Relaxed structures: Cmcm ScGe(010) on Fm-3m TiC(100)

5 cells of ScGe(010) on 8 of TiC(100), with [201] along [001]; the film is strained by +2.9% and −3.5% in the plane and +0.5% along its normal. The learned potential PET-MAD placed the film on the substrate, for up to three pairs of terminations. DFT then relaxed up to 6 Å on each side of the interface, with the rest of the substrate held and the rest of the film rigid, and the same atoms of each slab alone.

The interface (48 C, 30 Ge, 30 Sc and 48 Ti atoms), relaxed in r2SCAN+rVV10:
156
Lattice="6.1178 6.1178 0 -6.1178 6.1178 0 0 0 40.32" pbc="T T F"
C -0.001 0 7.202
C -3.06 3.059 7.202
C -0.001 3.059 7.202
C 3.058 3.059 7.202
C -3.06 6.118 7.202
C -0.001 6.118 7.202
C 3.058 6.118 7.202
C -0.001 9.177 7.202
Ti -1.531 1.53 7.303
Ti 1.528 1.53 7.303
Ti -4.59 4.589 7.303
Ti -1.531 4.589 7.303
Ti 1.528 4.589 7.303
Ti 4.587 4.589 7.303
Ti -1.531 7.648 7.303
Ti 1.528 7.648 7.303
Ti -0.001 0.002 9.392
C 1.528 1.529 9.376
Ti -3.06 3.061 9.392
Ti -0.001 3.061 9.392
Ti 3.058 3.061 9.392
C -1.531 4.588 9.376
C 1.528 4.588 9.376
C 4.587 4.588 9.376
Ti -3.06 6.12 9.392
Ti -0.001 6.12 9.392
Ti 3.058 6.12 9.392
C -1.531 7.647 9.376
C 1.528 7.647 9.376
C 4.587 7.647 9.376
Ti -0.001 9.178 9.392
C 1.528 10.706 9.376
C 0 -0.001 11.529
Ti -1.53 1.532 11.537
Ti 1.528 1.532 11.537
C -3.059 3.058 11.529
C 0 3.058 11.529
C 3.059 3.058 11.529
Ti -4.589 4.591 11.537
Ti -1.53 4.591 11.537
Ti 1.528 4.591 11.537
Ti 4.587 4.591 11.537
C -3.059 6.117 11.529
C 0 6.117 11.529
C 3.058 6.117 11.529
Ti -1.53 7.65 11.537
Ti 1.528 7.649 11.537
C 0 9.176 11.529
C 1.529 1.531 13.668
Ti -0.008 3.06 13.676
Ti 3.058 3.064 13.673
C -4.582 4.582 13.702
C -1.53 4.59 13.708
C 1.522 4.597 13.703
C 4.588 4.59 13.711
Ti -3.052 6.119 13.676
Ti 0.003 6.13 13.691
Ti 3.048 6.124 13.69
C 1.529 7.648 13.718
C 4.579 7.642 13.703
C -1.521 7.655 13.703
Ti 0.01 9.172 13.69
Ti 3.055 9.167 13.691
Ti 0 12.233 13.673
Ti 1.529 1.53 15.774
C -0.027 3.056 15.835
C 3.055 3.085 15.834
Ti -4.561 4.562 15.831
Ti -1.53 4.589 15.815
Ti 1.501 4.616 15.832
Ti 4.588 4.589 15.8
C -3.033 6.122 15.834
Ti 4.56 7.623 15.835
Ti -1.501 7.673 15.835
C 0.003 12.211 15.834
C -0.01 6.133 15.908
C 3.042 6.107 15.903
Ti 1.529 7.648 15.878
C 0.017 9.189 15.902
C 3.068 9.163 15.908
C 1.529 1.53 17.812
Ti 2.997 3.084 17.843
Ti -6.056 6.094 17.842
Ti -3.039 6.182 17.85
Ti -0.02 2.996 17.851
Ti -3 3.038 18.023
Ti -0.059 6.141 18.024
Ti 3.032 6.06 18.005
Ti 0.027 9.236 18.004
C -4.504 4.628 18.088
C 1.445 4.55 18.09
C 4.618 7.556 18.096
C -1.559 7.741 18.095
C -1.53 4.59 18.181
C 4.588 4.589 18.208
C 1.53 7.649 18.2
Ge 1.532 1.531 19.818
Sc 0.403 4.057 20.389
Sc -3.451 5.124 20.389
Sc 5.042 6.633 20.352
Sc 1.533 7.65 20.429
Sc -1.977 8.667 20.351
Ge 0.261 10.116 20.949
Ge -2.216 2.848 21.007
Ge 2.805 5.184 20.952
Ge -0.834 6.333 21.008
Ge -0.262 2.168 22.662
Ge -2.788 7.014 22.662
Ge -1.525 10.709 22.698
Ge 0.976 5.806 22.753
Ge 2.091 9.494 22.753
Sc 2.164 3.308 23.173
Sc -1.525 4.591 23.225
Sc -5.214 5.874 23.172
Sc 3.402 7.085 23.236
Sc -0.334 8.215 23.236
Sc -0.301 2.144 25.472
Sc 0.922 5.815 25.472
Sc -2.748 7.038 25.472
Sc 2.146 9.485 25.472
Sc -1.525 10.709 25.472
Ge 2.145 3.368 25.966
Ge -1.526 4.591 25.966
Ge -5.197 5.815 25.966
Ge 3.368 7.039 25.966
Ge -0.302 8.262 25.966
Ge 0.31 3.98 27.773
Ge -3.361 5.203 27.773
Ge 5.204 6.427 27.773
Ge 1.533 7.651 27.773
Ge -2.137 8.874 27.773
Sc 1.533 1.532 28.266
Sc -2.137 2.756 28.266
Sc 2.757 5.203 28.266
Sc -0.914 6.427 28.266
Sc 0.31 10.097 28.266
Sc 0.307 3.981 30.523
Sc -3.364 5.205 30.523
Sc 5.201 6.428 30.523
Sc 1.531 7.652 30.523
Sc -2.14 8.875 30.523
Ge 1.528 1.534 31
Ge -2.142 2.757 31
Ge 2.752 5.205 31
Ge -0.919 6.428 31
Ge 0.305 10.099 31
Ge -0.306 2.151 32.912
Ge 4.588 4.598 32.912
Ge 0.918 5.822 32.912
Ge -2.753 7.045 32.912
Ge 2.141 9.493 32.912
Sc 2.142 3.374 33.164
Sc -1.529 4.598 33.164
Sc -5.2 5.821 33.164
Sc 3.365 7.045 33.164
Sc -0.306 8.268 33.164

The strained slab of Cmcm ScGe(010) alone (30 Ge and 30 Sc atoms), relaxed in r2SCAN+rVV10:
60
Lattice="6.1178 6.1178 0 -6.1178 6.1178 0 0 0 25.6" pbc="T T F"
Sc 0.312 3.983 6.482
Sc -3.359 5.207 6.482
Sc 5.206 6.431 6.482
Sc 1.535 7.654 6.482
Sc -2.135 8.877 6.482
Ge 1.535 1.537 6.704
Ge -2.136 2.76 6.704
Ge 2.759 5.207 6.704
Ge -0.912 6.431 6.705
Ge 0.312 10.101 6.704
Ge -0.3 2.147 8.678
Ge 4.595 4.594 8.678
Ge 0.924 5.817 8.678
Ge -2.747 7.041 8.678
Ge 2.148 9.488 8.678
Sc 2.148 3.37 9.118
Sc -1.523 4.594 9.118
Sc -5.194 5.817 9.118
Sc 3.372 7.041 9.118
Sc -0.299 8.264 9.118
Sc -0.297 2.144 11.405
Sc 0.926 5.815 11.405
Sc -2.744 7.039 11.405
Sc 2.15 9.486 11.405
Sc -1.521 10.709 11.405
Ge 2.149 3.368 11.9
Ge -1.522 4.592 11.9
Ge -5.193 5.815 11.9
Ge 3.372 7.039 11.9
Ge -0.299 8.262 11.9
Ge 0.314 3.98 13.706
Ge -3.357 5.204 13.706
Ge 5.208 6.427 13.706
Ge 1.537 7.651 13.706
Ge -2.133 8.874 13.706
Sc -2.133 2.756 14.2
Sc 2.761 5.204 14.2
Sc -0.91 6.427 14.2
Sc -4.58 7.651 14.2
Sc 0.314 10.098 14.2
Sc 0.311 3.981 16.457
Sc -3.36 5.205 16.457
Sc 5.205 6.429 16.457
Sc 1.535 7.652 16.457
Sc -2.136 8.876 16.457
Ge 1.532 1.534 16.933
Ge -2.138 2.758 16.933
Ge 2.756 5.205 16.933
Ge -0.915 6.429 16.933
Ge 0.309 10.099 16.933
Ge -0.302 2.152 18.845
Ge 4.592 4.599 18.845
Ge 0.922 5.822 18.845
Ge -2.749 7.046 18.845
Ge 2.145 9.493 18.845
Sc 2.146 3.374 19.097
Sc -1.525 4.598 19.097
Sc -5.196 5.821 19.097
Sc 3.369 7.045 19.097
Sc -0.302 8.268 19.097
